Relaxed point defects in Ca3Ti2O7 (Cmc21)

Each is one defect in a periodic cell, named by the atoms that it adds and removes. Nearby atoms may have rearranged, and its site needn't be the most stable one. Unless it was free, the lattice is the bulk crystal's, which may come from another functional.

O in place of one Ca atom (Ca23O57Ti16, charge -2), loosely relaxed in r2SCAN:
96
Lattice="0 0 10.9018 9.6924 2.7029 5.4509 0 10.8114 5.4509" pbc="T T T"
Ti 1.983 1.368 2.857
O 1.591 5.187 4.066
O 2.045 2.526 4.517
Ca 0.025 1.373 5.403
O 5.85 1.761 5.451
O 3.807 4.416 5.536
Ca 3.63 1.314 5.689
Ti 1.918 4.066 5.655
Ti 1.941 9.478 5.666
Ca 3.598 6.81 5.794
Ca 6.036 4.051 5.872
O 8.038 2.954 6.767
O 1.605 5.644 6.801
O 1.644 10.973 6.867
O 2.147 2.943 7.225
O 7.51 5.619 7.247
O 2.037 8.339 7.278
Ca 0.015 4.066 8.196
O 3.813 6.454 8.238
Ca 9.69 6.766 8.152
O 5.845 3.701 8.316
O 5.819 9.107 8.277
Ti 2.022 1.378 8.393
Ti 7.769 4.034 8.396
O 9.673 4.422 8.445
Ti 1.907 6.776 8.391
Ti 7.722 9.48 8.387
O 0.009 1.716 8.473
Ca 3.624 4.139 8.573
Ca 6.041 6.803 8.591
Ca 3.598 9.502 8.554
O 3.783 11.841 8.646
O 8.089 2.479 9.529
O 1.61 5.22 9.53
O 8.031 7.896 9.525
O 1.572 10.584 9.565
O 2.171 2.554 9.885
O 7.525 5.2 9.964
O 2.155 7.899 9.962
O 7.502 10.581 9.961
Ca 0.059 1.33 10.896
Ca 0.01 6.641 10.889
Ca 9.666 9.468 10.88
O 3.82 4.511 10.987
O 5.84 7.085 11.024
O 3.821 9.767 10.995
O 5.934 1.839 11.148
Ti 1.995 3.994 11.112
Ti 7.774 6.764 11.127
Ti 1.932 9.496 11.114
Ti 7.7 12.175 11.11
O 0.01 3.677 11.2
O 9.66 6.41 11.236
O 9.638 11.823 11.178
Ca 6.018 4.108 11.342
O 0.013 8.984 11.268
Ca 6.043 9.412 11.323
Ca 3.604 6.778 11.35
O 8.077 2.929 12.228
O 8.023 8.36 12.248
O 1.582 11.012 12.244
O 1.645 5.62 12.257
O 2.134 2.963 12.732
O 7.535 5.644 12.695
O 2.18 8.334 12.714
O 7.429 11.071 12.697
O 3.813 11.79 13.499
Ca 9.682 12.206 13.566
O 5.848 3.787 13.706
Ca 0.049 9.488 13.686
O 3.808 6.464 13.809
Ti 1.876 6.774 13.844
O 5.844 9.118 13.751
Ti 7.812 4.064 13.854
Ti 7.752 9.493 13.851
O 9.641 9.861 13.939
Ca 3.624 4.144 14.042
Ca 6.054 6.798 14.049
Ca 3.646 9.52 14.061
Ca 5.925 12.163 14.258
O 8.039 2.475 14.928
O 8.043 7.903 14.978
O 1.688 10.605 14.993
O 7.563 5.168 15.415
O 1.926 7.842 15.407
O 7.513 10.633 15.421
O 5.869 7.01 16.44
O 3.766 9.252 16.423
O 4.998 11.528 16.368
Ti 7.756 6.75 16.587
Ti 7.91 12.145 16.59
Ca 5.988 9.449 16.746
O 8.013 8.307 17.696
O 7.481 11.023 18.123
O 9.627 9.822 19.296
Ca 5.989 12.285 19.334

O in place of one Ca atom (Ca23O57Ti16, charge -4), loosely relaxed in r2SCAN:
96
Lattice="0 0 10.9018 9.6924 2.7029 5.4509 0 10.8114 5.4509" pbc="T T T"
Ti 2.224 1.178 2.676
Ca 0.065 4.047 2.67
O 3.924 1.514 3.41
O 1.587 5.179 4.055
O 1.983 2.54 4.549
Ca 0.067 1.351 5.381
Ca 0.028 6.804 5.431
O 3.822 4.431 5.533
O 5.859 1.743 5.599
Ti 1.923 4.011 5.625
Ca 3.616 1.304 5.708
Ca 3.604 6.847 5.77
Ca 6.046 4.044 5.915
O 8.003 2.955 6.791
O 1.619 5.671 6.789
O 1.169 11.063 6.789
O 3.432 10.761 7.049
O 2.171 2.956 7.234
O 7.578 5.653 7.227
O 2.115 8.377 7.209
Ca 0.021 9.517 8.098
Ca 0.033 4.06 8.179
O 5.823 3.824 8.315
O 3.829 6.534 8.251
Ti 1.876 6.755 8.346
O 5.876 9.038 8.292
Ti 2.04 1.379 8.426
O 0.008 1.716 8.434
Ti 7.883 4.097 8.382
Ti 7.772 9.474 8.383
O 9.675 4.46 8.495
Ca 3.612 4.188 8.555
Ca 6.077 6.736 8.597
Ca 3.684 9.282 8.716
O 8.098 2.475 9.484
O 1.622 5.238 9.489
O 8.087 7.879 9.496
O 1.734 10.601 9.481
O 2.172 2.571 9.87
O 7.478 10.606 9.924
O 7.525 5.196 9.981
O 2.147 7.893 9.956
O 5.942 1.727 10.916
O 3.825 4.513 10.943
Ca 0.023 6.723 10.887
O 5.845 7.113 10.99
O 0.01 3.686 11.144
Ti 1.999 4.003 11.139
Ti 7.788 6.784 11.118
Ti 1.879 9.463 11.109
O 3.851 9.734 11.068
O 9.61 11.798 11.146
Ti 7.799 12.184 11.104
O 0.013 9.064 11.193
Ca 6.003 3.994 11.256
O 9.657 6.395 11.272
Ca 6.076 9.424 11.301
Ca 3.601 6.756 11.355
O 8.072 2.941 12.206
O 1.621 5.593 12.222
O 8.067 8.374 12.204
O 1.626 11.007 12.249
O 2.15 2.922 12.686
O 7.524 5.675 12.7
O 2.147 8.298 12.653
O 7.493 11.049 12.695
O 5.873 3.773 13.646
O 5.87 9.073 13.636
O 3.86 11.831 13.558
Ca 0.075 9.502 13.694
Ti 7.781 4.093 13.797
O 3.825 6.408 13.771
Ti 7.728 9.497 13.846
Ti 1.927 6.762 13.892
Ca 3.643 9.524 13.883
O 9.67 9.884 13.917
Ca 6.025 12.327 13.989
Ca 3.647 3.973 14.075
Ca 6.043 6.796 14.065
O 8.045 2.504 14.931
O 8.066 7.875 14.927
O 1.752 10.631 15.001
O 7.526 5.173 15.397
O 1.955 7.827 15.363
O 7.495 10.552 15.416
O 3.932 9.192 16.064
Ca 9.638 4.072 16.253
O 5.885 7.047 16.465
Ti 7.771 6.802 16.554
Ti 7.728 12.192 16.554
Ti 2.254 9.741 16.745
Ca 5.932 9.553 16.859
O 8.041 8.351 17.645
O 7.471 11.035 18.121
O 9.636 9.838 19.284
Ca 6.062 12.272 19.477

O in place of one Ca atom (Ca23O57Ti16, charge +1, atomic moments summing to 0.9 μB), loosely relaxed in r2SCAN:
96
Lattice="0 0 10.9018 9.6924 2.7029 5.4509 0 10.8114 5.4509" pbc="T T T"
Ca 0.033 4.054 2.76
Ti 1.953 1.337 2.884
O 3.784 1.072 3.207
O 1.637 5.31 4.146
O 1.995 2.552 4.497
Ca 0.009 1.385 5.487
O 5.871 1.698 5.618
O 3.812 4.297 5.558
Ca 3.592 1.376 5.737
Ti 1.89 4.041 5.671
O 0.056 8.996 5.716
Ti 1.804 9.441 5.658
Ca 3.609 6.626 5.815
Ca 6.049 4.038 5.877
O 8.094 2.882 6.81
O 1.614 5.637 6.821
O 1.603 10.943 6.886
O 2.376 8.333 7.122
O 2.073 2.936 7.221
O 7.52 5.599 7.23
O 3.796 1.072 8.117
O 5.843 3.682 8.245
Ca 0.022 4.055 8.214
O 3.841 6.353 8.278
O 5.855 9.136 8.258
Ti 1.961 1.367 8.404
Ti 7.745 4.061 8.414
Ti 1.979 6.744 8.385
Ti 7.782 9.462 8.408
O 9.634 4.363 8.503
O 0.015 7.192 8.463
Ca 3.632 4.052 8.576
Ca 6.043 6.823 8.563
Ca 3.64 9.543 8.614
O 8.041 7.93 9.54
O 7.882 2.461 9.588
O 1.645 5.248 9.561
O 1.58 10.604 9.586
O 2.093 2.552 9.894
O 2.226 7.954 9.892
O 7.499 10.628 9.93
O 7.474 5.197 9.956
Ca 0.055 1.342 10.899
O 5.302 1.529 10.861
Ca 0.078 6.599 10.874
Ca 9.64 9.335 10.911
O 3.826 4.409 11.017
O 5.83 7.132 10.991
Ti 2.003 3.968 11.139
Ti 7.709 6.73 11.141
Ti 2 9.49 11.102
O 3.846 9.834 11.065
Ti 7.715 12.178 11.119
O 9.627 6.44 11.206
O 0.014 8.97 11.203
Ca 6.031 3.977 11.316
Ca 3.617 6.69 11.278
Ca 6.071 9.418 11.307
O 7.975 2.841 12.225
O 1.64 5.604 12.306
O 8.006 8.303 12.292
O 1.592 10.978 12.274
O 2.171 8.294 12.625
O 7.579 11.011 12.641
O 2.068 2.94 12.735
O 7.456 5.587 12.662
Ca 9.663 12.244 13.646
O 5.847 3.659 13.724
O 3.845 6.385 13.71
O 5.849 9.185 13.743
Ca 0.039 9.536 13.655
Ti 1.964 6.766 13.817
Ti 7.8 9.469 13.835
Ti 7.749 4.043 13.851
O 9.646 4.386 13.856
Ca 3.615 9.58 13.867
Ca 6.028 12.165 13.895
Ca 3.631 4.074 14.035
Ca 6.048 6.847 14.047
O 0.012 7.216 13.971
O 8.062 2.484 14.996
O 8.049 7.945 15.017
O 1.646 10.639 15.005
O 2.453 8.092 15.346
O 7.525 5.196 15.389
O 7.473 10.652 15.372
O 4.095 10.413 16.402
O 5.847 7.078 16.478
O 9.678 6.392 16.629
Ti 7.793 6.716 16.586
Ti 7.976 12.06 16.562
Ca 6.202 9.335 16.734
O 4.157 11.752 16.717
O 8.088 8.31 17.73
O 7.415 11.022 18.059
Ca 6.038 12.181 19.515

O in place of one Ca atom (Ca23O57Ti16, charge -1, atomic moments summing to 0.8 μB), loosely relaxed in r2SCAN:
96
Lattice="0 0 10.9018 9.6924 2.7029 5.4509 0 10.8114 5.4509" pbc="T T T"
Ca 0.01 4.065 2.714
Ti 1.999 1.362 2.875
O 1.579 5.21 4.083
O 2.063 2.527 4.51
Ca 0.03 1.365 5.44
O 3.806 4.422 5.531
O 5.853 1.744 5.563
Ca 3.616 1.303 5.722
Ti 1.924 4.065 5.662
Ti 1.954 9.489 5.679
Ca 3.604 6.8 5.821
Ca 6.044 4.061 5.875
O 8.049 2.934 6.793
O 1.594 5.628 6.813
O 1.648 10.971 6.869
O 2.163 2.928 7.221
O 7.528 5.625 7.25
O 2.026 8.32 7.268
Ca 0.006 9.508 8.129
Ca 0.021 4.046 8.205
O 5.843 3.726 8.295
O 3.809 6.458 8.255
O 5.818 9.084 8.273
Ti 2.026 1.367 8.402
O 0.004 1.68 8.439
Ti 7.785 4.071 8.399
Ti 1.904 6.764 8.4
Ti 7.715 9.485 8.375
O 9.673 4.405 8.466
Ca 3.598 9.495 8.534
Ca 3.625 4.138 8.579
Ca 6.043 6.794 8.601
O 3.806 11.833 8.622
O 8.018 2.464 9.535
O 1.61 5.21 9.54
O 8.034 7.917 9.53
O 1.575 10.587 9.57
O 2.154 2.545 9.888
O 7.476 10.618 9.925
O 7.535 5.202 9.966
O 2.151 7.897 9.966
Ca 0.078 1.324 10.897
Ca 0.034 6.629 10.912
Ca 9.678 9.467 10.88
O 3.823 4.498 10.992
O 5.842 7.058 11.036
O 3.835 9.762 10.991
O 5.753 1.846 11.089
Ti 2.001 3.992 11.124
Ti 7.788 6.779 11.127
Ti 1.968 9.487 11.109
Ti 7.755 12.184 11.109
O 0.008 3.677 11.198
O 9.663 6.395 11.233
O 9.654 11.823 11.162
Ca 6.061 9.397 11.308
Ca 6.022 4.165 11.373
Ca 3.599 6.766 11.356
O 7.995 2.9 12.212
O 1.643 5.608 12.273
O 8.048 8.349 12.254
O 1.596 10.997 12.253
O 2.123 2.95 12.729
O 7.534 5.633 12.691
O 2.166 8.337 12.698
O 7.507 11.025 12.655
O 3.837 11.783 13.537
O 5.839 3.78 13.741
O 5.846 9.106 13.729
Ca 0.061 9.509 13.691
O 3.809 6.47 13.807
Ti 1.883 6.774 13.842
Ti 7.759 9.474 13.848
Ti 7.797 4.068 13.851
Ca 3.61 4.142 14.03
Ca 6.057 6.797 14.049
O 9.637 9.865 13.992
Ca 6.026 12.209 13.967
Ca 3.649 9.493 14.062
O 8.039 2.483 14.944
O 8.046 7.906 14.987
O 1.701 10.606 14.995
O 7.577 5.17 15.411
O 1.974 7.863 15.401
O 7.415 10.66 15.391
O 4.834 11.709 16.277
O 5.87 7.013 16.444
O 3.794 9.315 16.475
Ti 7.774 6.748 16.583
Ti 7.92 12.118 16.564
Ca 6.015 9.395 16.737
O 9.675 11.691 16.702
O 8.02 8.315 17.691
O 7.379 11.032 18.08
O 9.619 9.857 19.288
Ca 6.019 12.272 19.482

O in place of one Ca atom (Ca23O57Ti16, charge -3, atomic moments summing to 0.9 μB), loosely relaxed in r2SCAN:
96
Lattice="0 0 10.9018 9.6924 2.7029 5.4509 0 10.8114 5.4509" pbc="T T T"
Ca 0.062 4.019 2.679
Ti 2.228 1.267 2.76
O 0.011 1.688 2.937
O 3.908 1.744 3.561
O 1.59 5.196 4.053
O 1.913 2.535 4.535
Ca 0.034 1.343 5.355
O 3.814 4.418 5.528
O 5.869 1.706 5.639
Ti 1.91 4.015 5.625
Ti 1.969 9.517 5.644
Ca 3.597 1.309 5.785
Ca 3.604 6.808 5.795
Ca 6.051 4.02 5.882
O 1.462 10.977 6.749
O 8.044 2.937 6.751
O 1.61 5.658 6.788
O 2.177 2.941 7.227
O 7.566 5.641 7.209
O 2.099 8.356 7.23
O 3.825 11.201 7.499
Ca 0.058 9.53 8.101
Ca 0.023 4.056 8.187
O 3.831 6.51 8.247
O 5.845 3.79 8.276
Ti 1.875 6.746 8.349
O 5.881 9.014 8.264
Ti 2.002 1.371 8.417
Ti 7.873 4.061 8.352
Ti 7.755 9.453 8.366
O 0.002 1.722 8.462
Ca 3.626 4.166 8.556
Ca 6.082 6.724 8.591
Ca 3.679 9.246 8.678
O 8.106 2.473 9.461
O 1.627 5.217 9.496
O 8.096 7.883 9.495
O 1.762 10.615 9.478
O 2.166 2.541 9.89
O 7.467 10.594 9.915
O 7.567 5.188 9.95
O 2.151 7.888 9.953
Ca 0.016 1.353 10.871
O 5.949 1.753 10.904
O 3.83 4.511 10.949
Ca 0.022 6.722 10.887
Ca 9.686 9.444 10.85
O 5.848 7.093 10.981
O 3.853 9.735 11.047
Ti 2.006 3.997 11.118
Ti 7.781 6.769 11.12
Ti 1.888 9.475 11.096
O 9.641 11.768 11.139
Ti 7.756 12.161 11.087
O 0.013 3.688 11.153
O 0.019 9.069 11.154
Ca 6.024 4.007 11.262
O 9.655 6.413 11.277
Ca 3.606 6.766 11.343
Ca 6.066 9.414 11.316
O 8.085 2.928 12.212
O 1.638 5.613 12.234
O 8.042 8.362 12.214
O 1.611 11.03 12.216
O 2.144 2.954 12.698
O 7.526 5.655 12.68
O 2.138 8.323 12.666
O 7.514 11.039 12.681
O 5.874 3.788 13.644
O 3.833 11.799 13.59
O 5.852 9.099 13.685
Ti 7.782 4.075 13.814
O 3.821 6.465 13.776
Ti 1.894 6.761 13.843
Ti 7.744 9.49 13.843
Ca 3.634 9.506 13.944
O 9.667 9.874 13.933
Ca 3.65 4.078 14.042
Ca 6.061 6.805 14.047
Ca 6.017 12.283 13.995
O 8.014 2.48 14.923
O 8.069 7.88 14.929
O 1.648 10.58 14.921
O 7.523 5.18 15.395
O 1.97 7.829 15.388
O 7.485 10.564 15.404
O 3.794 9.372 16.266
O 5.871 7.083 16.441
Ti 7.773 6.784 16.55
Ti 7.72 12.182 16.532
Ca 5.949 9.5 16.811
O 8.046 8.342 17.644
O 7.475 11.023 18.098
Ca 9.688 12.211 19.035
O 9.64 9.849 19.283
Ca 6.013 12.261 19.395

O in place of one Ti atom (Ca24O57Ti15, charge +2, atomic moments summing to 1.7 μB), loosely relaxed in r2SCAN:
96
Lattice="0 0 10.9018 9.6924 2.7029 5.4509 0 10.8114 5.4509" pbc="T T T"
Ca 0.046 4.059 2.666
O 2.575 1.13 3.675
O 1.716 5.133 4.045
O 3.538 3.355 4.914
O 0.071 3.611 5.682
Ca 6.128 3.893 5.71
Ti 1.822 4.132 5.741
Ti 1.876 9.483 5.705
O 3.925 4.509 5.759
Ca 3.625 6.86 5.907
Ca 3.705 1.268 5.972
O 1.51 10.943 6.713
O 8.099 2.902 6.823
O 1.609 5.631 6.785
O 7.449 5.539 7.135
O 2.191 2.901 7.173
O 2.072 8.302 7.212
O 5.788 3.65 8.292
Ti 7.63 3.989 8.346
O 3.822 6.537 8.298
O 5.884 9.145 8.259
Ti 1.941 1.325 8.393
Ti 1.839 6.782 8.432
Ti 7.792 9.423 8.384
Ca 6.085 6.8 8.516
O 3.77 11.658 8.468
Ca 3.595 4.151 8.578
Ca 3.666 9.231 8.578
O 9.529 4.558 8.753
O 1.826 10.829 9.314
O 7.91 2.469 9.541
O 1.629 5.235 9.487
O 8.1 7.876 9.509
O 2.16 2.489 9.892
O 7.536 5.196 9.884
O 2.117 7.956 9.937
O 7.544 10.575 9.934
O 5.879 7.101 10.937
Ca 9.671 9.452 10.881
O 3.804 9.784 10.911
Ca 9.546 3.971 11.02
O 3.842 4.401 11.008
O 0.027 9.207 11.03
O 5.883 12.399 11.015
Ti 1.897 4.008 11.147
Ti 7.723 6.784 11.102
O 9.652 11.739 11.105
Ti 7.777 12.092 11.126
Ca 6.046 3.92 11.226
Ca 3.625 6.687 11.226
Ti 1.941 9.413 11.246
Ca 6.034 9.445 11.303
Ca 3.449 1.293 11.448
O 1.648 11.074 12.133
O 1.647 5.638 12.229
O 8.069 8.285 12.233
O 7.985 2.842 12.28
O 2.136 2.973 12.606
O 7.54 5.582 12.594
O 2.107 8.382 12.712
O 7.546 11.025 12.692
O 3.842 6.53 13.632
Ca 9.657 12.229 13.583
O 5.842 3.7 13.691
Ca 3.64 4.23 13.683
Ca 9.655 6.718 13.721
O 5.863 9.148 13.691
O 3.808 11.724 13.707
Ti 7.736 4.056 13.816
O 9.68 4.375 13.838
Ti 1.927 6.732 13.874
O 0.02 7.099 13.9
Ti 7.751 9.448 13.855
O 9.664 9.868 13.925
Ca 6.063 6.818 13.994
Ca 3.647 9.417 14.138
Ca 5.995 12.109 14.079
O 1.632 10.583 14.928
O 7.985 2.526 15.012
O 8.037 7.907 14.957
O 7.502 5.231 15.315
O 2.146 7.845 15.381
O 7.516 10.569 15.411
Ca 9.68 4.026 16.323
O 5.843 7.141 16.413
Ca 9.66 9.447 16.374
O 3.802 9.746 16.521
O 9.659 6.382 16.56
Ti 7.718 6.742 16.559
Ti 7.727 12.121 16.562
O 5.792 12.369 16.581
Ca 6.04 9.447 16.781
O 8.045 8.271 17.707
O 7.639 10.992 18.121
Ca 9.643 12.171 19.144
Ca 6.132 12.202 19.461

O in place of one Ti atom (Ca24O57Ti15, charge +4), loosely relaxed in r2SCAN:
96
Lattice="0 0 10.9018 9.6924 2.7029 5.4509 0 10.8114 5.4509" pbc="T T T"
Ca 0.048 4.177 2.64
O 2.547 1.265 3.654
O 1.749 5.124 4.067
O 3.628 3.417 4.978
Ca 6.091 3.861 5.527
Ti 1.888 9.449 5.695
O 0.076 3.674 5.762
Ti 1.845 4.154 5.755
O 3.938 4.519 5.918
Ca 3.645 6.862 5.923
Ca 3.708 1.262 5.963
O 1.463 10.932 6.749
O 8.072 2.893 6.772
O 1.63 5.639 6.807
O 2.182 2.856 7.143
O 7.37 5.481 7.095
O 2.057 8.306 7.224
Ti 7.562 3.893 8.237
O 3.825 6.54 8.316
O 5.886 9.195 8.275
Ti 1.958 1.325 8.383
Ti 1.857 6.781 8.437
Ti 7.81 9.429 8.37
O 5.773 3.636 8.459
Ca 6.089 6.84 8.487
O 3.727 11.724 8.461
Ca 3.582 4.145 8.553
Ca 3.65 9.29 8.555
O 9.071 4.884 9.115
O 1.737 11.012 9.29
O 7.95 2.458 9.494
O 1.647 5.232 9.528
O 8.107 7.876 9.511
O 7.791 5.179 9.823
O 2.115 2.501 9.871
O 2.119 7.959 9.928
O 7.591 10.553 9.934
O 5.918 6.986 10.881
Ca 9.69 9.457 10.881
O 3.795 9.797 10.864
O 0.047 9.219 11.013
O 5.881 12.35 10.983
Ti 1.859 3.997 11.126
O 3.821 4.315 11.052
Ti 7.781 6.852 11.135
O 9.666 11.766 11.081
Ti 7.756 12.063 11.094
Ca 6.054 3.91 11.174
Ca 9.611 4.001 11.199
Ca 3.637 6.63 11.181
Ti 1.959 9.382 11.246
Ca 6.02 9.442 11.261
Ca 3.446 1.298 11.392
O 1.653 5.61 12.246
O 8.042 8.308 12.229
O 1.687 11.016 12.179
O 7.965 2.834 12.261
O 7.546 5.556 12.545
O 2.097 2.928 12.618
O 2.137 8.348 12.705
O 7.574 11.031 12.687
O 3.852 6.502 13.623
Ca 9.651 12.173 13.582
O 5.84 3.693 13.705
Ca 3.635 4.195 13.674
O 5.859 9.165 13.667
O 3.815 11.738 13.727
Ti 7.725 4.049 13.784
O 9.684 4.338 13.787
Ca 9.663 6.701 13.766
Ti 1.962 6.72 13.865
O 0.046 7.06 13.895
Ti 7.744 9.452 13.874
O 9.669 9.822 13.929
Ca 6.067 6.81 13.966
Ca 3.653 9.426 14.138
Ca 5.991 12.048 14.112
O 7.976 2.52 14.994
O 8.025 7.904 14.955
O 1.65 10.603 14.979
O 7.529 5.241 15.274
O 2.161 7.856 15.389
O 7.529 10.569 15.407
Ca 9.666 4.001 16.262
O 5.838 7.163 16.391
Ca 9.65 9.447 16.384
Ti 7.676 6.72 16.55
Ti 7.766 12.13 16.544
O 9.644 6.374 16.575
O 3.795 9.747 16.56
O 5.812 12.351 16.591
Ca 6.046 9.469 16.782
O 8.026 8.236 17.723
O 7.699 10.978 18.101
Ca 9.661 12.148 19.174
Ca 6.145 12.178 19.389

O in place of one Ti atom (Ca24O57Ti15, charge -2), loosely relaxed in r2SCAN:
96
Lattice="0 0 10.9018 9.6924 2.7029 5.4509 0 10.8114 5.4509" pbc="T T T"
Ca 0.231 3.796 2.8
O 2.752 0.8 3.578
O 1.61 5.253 4.085
O 2.142 2.708 4.592
Ca 0.005 1.387 5.427
O 5.813 1.718 5.454
Ti 1.921 4.05 5.728
O 3.834 4.514 5.686
Ti 1.911 9.481 5.67
Ca 3.598 1.328 5.814
Ca 6.053 4.018 5.874
Ca 3.611 6.793 5.9
O 1.496 10.976 6.576
O 8.022 2.901 6.764
O 1.567 5.721 6.821
O 7.547 5.613 7.207
O 2.124 8.361 7.206
O 2.119 2.986 7.302
Ca 0.07 9.757 8.086
O 5.775 3.732 8.239
O 5.933 9.019 8.193
O 3.813 6.595 8.304
O 4.01 11.287 8.317
Ti 1.962 1.355 8.413
Ti 7.772 4.061 8.395
Ti 1.78 6.778 8.383
Ti 7.799 9.402 8.375
Ca 3.606 4.252 8.511
O 9.554 4.28 8.573
Ca 6.086 6.726 8.578
Ca 3.75 9.047 8.686
O 1.952 10.418 9.3
O 7.897 2.455 9.52
O 1.547 5.242 9.466
O 8.132 7.857 9.479
O 7.473 10.572 9.915
O 2.191 2.443 9.964
O 7.436 5.211 9.967
O 2.114 7.887 10.01
O 3.851 4.529 10.818
Ca 9.682 9.416 10.842
Ca 0.009 6.791 10.904
O 5.853 7.204 10.947
O 5.778 1.636 11.125
Ti 7.729 6.77 11.117
O 0.003 9.196 11.098
O 3.85 9.75 11.081
O 9.61 11.719 11.145
Ti 7.747 12.137 11.116
O 0.028 3.645 11.214
Ti 2 4.062 11.15
O 9.644 6.408 11.235
Ti 1.964 9.441 11.189
Ca 5.999 3.968 11.291
Ca 3.642 6.743 11.323
Ca 6.055 9.467 11.361
Ca 3.462 1.273 11.595
O 1.627 11.098 12.112
O 8.016 2.935 12.226
O 1.642 5.68 12.202
O 8.044 8.366 12.243
O 2.359 3.088 12.626
O 7.45 5.641 12.668
O 2.121 8.371 12.694
O 7.391 11.044 12.663
Ca 9.665 6.755 13.627
O 3.805 11.78 13.611
O 5.813 3.686 13.723
O 3.839 6.431 13.703
Ti 7.744 4.065 13.828
O 5.849 9.107 13.771
O 9.662 4.429 13.869
Ti 1.907 6.74 13.861
O -0.001 7.176 13.889
Ti 7.746 9.497 13.854
O 9.634 10.012 13.934
Ca 6.055 6.813 14.096
Ca 3.622 9.485 14.052
Ca 5.968 12.25 14.071
Ca 3.617 4.127 14.176
O 1.607 10.568 14.838
O 8.044 2.499 14.944
O 8.09 7.922 14.958
O 7.523 5.208 15.379
O 2.161 7.88 15.361
O 7.469 10.599 15.417
Ca 9.66 4.036 16.29
O 3.809 9.792 16.397
O 5.877 7.102 16.462
Ti 7.821 6.777 16.594
Ti 7.724 12.165 16.552
Ca 6.028 9.426 16.759
O 8.092 8.345 17.639
O 7.583 11.019 18.112
Ca 9.658 12.201 19.037
Ca 6.132 12.191 19.467

O in place of one Ti atom (Ca24O57Ti15, charge -4), loosely relaxed in r2SCAN:
96
Lattice="0 0 10.9018 9.6924 2.7029 5.4509 0 10.8114 5.4509" pbc="T T T"
Ca 0.094 4.046 2.682
O 3.915 1.224 3.136
O 1.617 5.164 4.081
O 2.185 2.557 4.635
Ca 0.2 1.326 5.172
Ca 0.007 6.714 5.406
O 5.851 1.711 5.553
Ti 1.964 9.499 5.634
Ca 3.61 1.205 5.724
Ti 1.933 4.006 5.677
O 3.836 4.46 5.656
Ca 6.041 3.994 5.904
Ca 3.611 6.747 5.888
O 1.599 10.929 6.677
O 8.043 2.901 6.797
O 1.561 5.682 6.805
O 7.383 5.638 7.187
O 2.206 8.35 7.223
O 2.077 2.977 7.315
O 4.673 11.1 7.681
Ca 0.09 9.638 8.086
O 5.792 3.707 8.255
O 3.794 6.428 8.28
Ti 1.937 1.361 8.401
Ti 7.781 4.073 8.408
O 9.517 4.516 8.371
Ti 1.88 6.766 8.38
O 5.881 8.908 8.379
Ti 7.713 9.426 8.406
Ca 3.605 4.122 8.568
Ca 6.004 6.691 8.694
Ca 3.542 9.535 8.712
O 8.089 2.472 9.522
O 1.551 5.218 9.464
O 8.09 7.847 9.533
O 1.568 10.455 9.622
O 7.482 10.598 9.942
O 2.207 2.457 9.979
O 7.444 5.181 9.979
O 2.114 7.84 9.999
O 3.835 4.516 10.89
Ca 0.033 1.383 11.012
O 5.843 1.789 10.962
Ti 1.956 4.08 11.135
Ti 7.798 6.753 11.128
O 5.85 7.076 11.07
Ti 1.809 9.446 11.109
O 3.821 9.701 11.086
O 9.664 6.336 11.211
O 9.649 11.721 11.161
Ti 7.78 12.143 11.156
Ca 6.057 9.383 11.298
Ca 6.014 4.069 11.378
Ca 3.607 6.776 11.356
Ca 3.478 1.375 11.643
O 1.584 5.679 12.2
O 8.072 8.339 12.233
O 1.575 11.044 12.244
O 8.041 2.911 12.282
O 2.189 3.101 12.612
O 7.533 5.646 12.713
O 2.135 8.298 12.742
O 7.452 11.04 12.68
Ca 9.685 6.801 13.602
O 5.836 9.092 13.647
O 3.809 11.836 13.592
O 5.854 3.775 13.743
O 3.815 6.334 13.722
Ti 7.816 4.116 13.88
Ti 1.924 6.748 13.856
Ca 3.618 9.543 13.937
Ti 7.732 9.493 13.874
O 9.634 9.958 13.928
O 9.673 4.492 14.019
Ca 6.021 6.8 14.039
Ca 6.004 12.254 14.049
Ca 3.594 3.949 14.145
O 8.053 7.919 14.94
O 1.595 10.565 14.884
O 8.087 2.533 15.011
O 7.45 5.227 15.415
O 2.125 7.819 15.409
O 7.398 10.591 15.421
O 3.801 9.81 16.245
Ca 9.663 9.407 16.313
O 5.818 7.22 16.391
O 9.639 6.409 16.629
Ti 7.705 6.792 16.593
Ti 7.708 12.206 16.586
O 9.623 11.698 16.744
Ca 5.93 9.532 16.908
O 8.032 8.348 17.676
O 7.468 11.005 18.145
Ca 9.673 12.139 19.099
O 9.652 9.801 19.389
Ca 6.186 12.332 19.553
